Relaxed structures: Li2TlCl3

In Li2TlCl3, every Tl atom was replaced by Ag, In or Cs. Each began in the structure of Li2TlCl3, and the atoms and the lattice relaxed within its symmetry.

Li2TlCl3 (Immm), relaxed in PBEsol (GPAW):
{"group": "Immm", "cell": {"a": 4.034, "b": 5.112, "c": 12.66}, "sites": [["Cl", "2c", 0, 0, 0.5], ["Cl", "4j", 0, 0.5, 0.2973], ["Li", "4i", 0, 0, 0.3095], ["Tl", "2a", 0, 0, 0]]}

Li2TlCl3 (Immm), relaxed in optB86b-vdW (VASP):
{"group": "Immm", "cell": {"a": 4.096, "b": 5.179, "c": 12.558}, "sites": [["Cl", "2c", 0, 0, 0.5], ["Cl", "4j", 0, 0.5, 0.2936], ["Li", "4i", 0, 0, 0.3091], ["Tl", "2a", 0, 0, 0]]}

Li2TlCl3 (Immm), relaxed in BEEF-vdW (VASP):
{"group": "Immm", "cell": {"a": 4.22, "b": 5.33, "c": 12.575}, "sites": [["Cl", "2c", 0, 0, 0.5], ["Cl", "4j", 0, 0.5, 0.2867], ["Li", "4i", 0, 0, 0.3081], ["Tl", "2a", 0, 0, 0]]}

Li2AgCl3 (Immm), unstable to distortion according to a learned potential, relaxed in HSE06 (our DFT code) (doubtful: two programs disagree under PBEsol):
{"group": "Immm", "cell": {"a": 3.682, "b": 5.145, "c": 12.356}, "sites": [["Ag", "2a", 0, 0, 0], ["Cl", "2c", 0, 0, 0.5], ["Cl", "4j", 0, 0.5, 0.3148], ["Li", "4i", 0, 0, 0.3111]]}

Li2AgCl3 (Immm), unstable to distortion according to a learned potential, relaxed in PBEsol (GPAW) (doubtful: two programs disagree under PBEsol):
{"group": "Immm", "cell": {"a": 3.542, "b": 4.976, "c": 12.545}, "sites": [["Ag", "2a", 0, 0, 0], ["Cl", "2c", 0, 0, 0.5], ["Cl", "4j", 0, 0.5, 0.3196], ["Li", "4i", 0, 0, 0.3125]]}

Li2AgCl3 (Immm), unstable to distortion according to a learned potential, relaxed in r2SCAN (our DFT code) (doubtful: two programs disagree under PBEsol):
{"group": "Immm", "cell": {"a": 3.626, "b": 5.082, "c": 12.433}, "sites": [["Ag", "2a", 0, 0, 0], ["Cl", "2c", 0, 0, 0.5], ["Cl", "4j", 0, 0.5, 0.3163], ["Li", "4i", 0, 0, 0.3116]]}

Li2AgCl3 (Immm), unstable to distortion according to a learned potential, relaxed in BEEF-vdW (VASP):
{"group": "Immm", "cell": {"a": 3.754, "b": 5.221, "c": 12.371}, "sites": [["Ag", "2a", 0, 0, 0], ["Cl", "2c", 0, 0, 0.5], ["Cl", "4j", 0, 0.5, 0.3112], ["Li", "4i", 0, 0, 0.3114]]}

Li2AgCl3 (Immm), unstable to distortion according to a learned potential, relaxed in r2SCAN+SOC (our DFT code):
{"group": "Immm", "cell": {"a": 3.626, "b": 5.083, "c": 12.433}, "sites": [["Ag", "2a", 0, 0, 0], ["Cl", "2c", 0, 0, 0.5], ["Cl", "4j", 0, 0.5, 0.3163], ["Li", "4i", 0, 0, 0.3116]]}

Li2InCl3 (Immm), relaxed in PBEsol (GPAW):
{"group": "Immm", "cell": {"a": 3.996, "b": 5.098, "c": 12.697}, "sites": [["Cl", "2c", 0, 0, 0.5], ["Cl", "4j", 0, 0.5, 0.2985], ["In", "2a", 0, 0, 0], ["Li", "4i", 0, 0, 0.3098]]}

Li2InCl3 (Immm), relaxed in optB86b-vdW (VASP):
{"group": "Immm", "cell": {"a": 4.076, "b": 5.168, "c": 12.588}, "sites": [["Cl", "2c", 0, 0, 0.5], ["Cl", "4j", 0, 0.5, 0.2946], ["In", "2a", 0, 0, 0], ["Li", "4i", 0, 0, 0.3093]]}

Li2InCl3 (Immm), relaxed in BEEF-vdW (VASP):
{"group": "Immm", "cell": {"a": 4.184, "b": 5.315, "c": 12.599}, "sites": [["Cl", "2c", 0, 0, 0.5], ["Cl", "4j", 0, 0.5, 0.2885], ["In", "2a", 0, 0, 0], ["Li", "4i", 0, 0, 0.3083]]}

Li2InCl3 (Immm), relaxed in r2SCAN+SOC (our DFT code):
{"group": "Immm", "cell": {"a": 4.096, "b": 5.195, "c": 12.601}, "sites": [["Cl", "2c", 0, 0, 0.5], ["Cl", "4j", 0, 0.5, 0.2934], ["In", "2a", 0, 0, 0], ["Li", "4i", 0, 0, 0.3091]]}

Li2CsCl3 (Immm), relaxed in HSE06 (our DFT code):
{"group": "Immm", "cell": {"a": 4.519, "b": 5.264, "c": 12.451}, "sites": [["Cl", "2c", 0, 0, 0.5], ["Cl", "4j", 0, 0.5, 0.2704], ["Cs", "2a", 0, 0, 0], ["Li", "4i", 0, 0, 0.3084]]}

Li2CsCl3 (Immm), relaxed in PBEsol (GPAW):
{"group": "Immm", "cell": {"a": 4.505, "b": 5.127, "c": 12.327}, "sites": [["Cl", "2c", 0, 0, 0.5], ["Cl", "4j", 0, 0.5, 0.2735], ["Cs", "2a", 0, 0, 0], ["Li", "4i", 0, 0, 0.3071]]}

Li2CsCl3 (Immm), relaxed in r2SCAN (our DFT code):
{"group": "Immm", "cell": {"a": 4.595, "b": 5.172, "c": 12.281}, "sites": [["Cl", "2c", 0, 0, 0.5], ["Cl", "4j", 0, 0.5, 0.2674], ["Cs", "2a", 0, 0, 0], ["Li", "4i", 0, 0, 0.3072]]}

Li2CsCl3 (Immm), relaxed in BEEF-vdW (VASP):
{"group": "Immm", "cell": {"a": 4.559, "b": 5.359, "c": 12.529}, "sites": [["Cl", "2c", 0, 0, 0.5], ["Cl", "4j", 0, 0.5, 0.2666], ["Cs", "2a", 0, 0, 0], ["Li", "4i", 0, 0, 0.3082]]}

Li2CsCl3 (Immm), relaxed in r2SCAN+SOC (our DFT code):
{"group": "Immm", "cell": {"a": 4.595, "b": 5.172, "c": 12.281}, "sites": [["Cl", "2c", 0, 0, 0.5], ["Cl", "4j", 0, 0.5, 0.2674], ["Cs", "2a", 0, 0, 0], ["Li", "4i", 0, 0, 0.3072]]}

Li2CsCl3 (Immm), held on the lattice of Li2TlCl3, relaxed in HSE06 (our DFT code) (doubtful: two programs disagree under PBEsol):
{"group": "Immm", "cell": {"a": 4.16, "b": 5.236, "c": 12.6}, "sites": [["Cl", "2c", 0, 0, 0.5], ["Cl", "4j", 0, 0.5, 0.2803], ["Cs", "2a", 0, 0, 0], ["Li", "4i", 0, 0, 0.3103]]}

Li2CsCl3 (Immm), held on the lattice of Li2TlCl3, relaxed in PBEsol (GPAW) (doubtful: two programs disagree under PBEsol):
{"group": "Immm", "cell": {"a": 4.035, "b": 5.111, "c": 12.66}, "sites": [["Cl", "2c", 0, 0, 0.5], ["Cl", "4j", 0, 0.5, 0.2869], ["Cs", "2a", 0, 0, 0], ["Li", "4i", 0, 0, 0.3111]]}

Li2CsCl3 (Immm), held on the lattice of Li2TlCl3, relaxed in r2SCAN (our DFT code) (doubtful: two programs disagree under PBEsol):
{"group": "Immm", "cell": {"a": 4.116, "b": 5.21, "c": 12.572}, "sites": [["Cl", "2c", 0, 0, 0.5], ["Cl", "4j", 0, 0.5, 0.2815], ["Cs", "2a", 0, 0, 0], ["Li", "4i", 0, 0, 0.3106]]}

Li2CsCl3 (Immm), held on the lattice of Li2TlCl3, relaxed in BEEF-vdW (VASP):
{"group": "Immm", "cell": {"a": 4.224, "b": 5.327, "c": 12.573}, "sites": [["Cl", "2c", 0, 0, 0.5], ["Cl", "4j", 0, 0.5, 0.276], ["Cs", "2a", 0, 0, 0], ["Li", "4i", 0, 0, 0.3106]]}

Li2CsCl3 (Immm), held on the lattice of Li2TlCl3, relaxed in r2SCAN+SOC (our DFT code):
{"group": "Immm", "cell": {"a": 4.106, "b": 5.206, "c": 12.581}, "sites": [["Cl", "2c", 0, 0, 0.5], ["Cl", "4j", 0, 0.5, 0.2818], ["Cs", "2a", 0, 0, 0], ["Li", "4i", 0, 0, 0.3107]]}
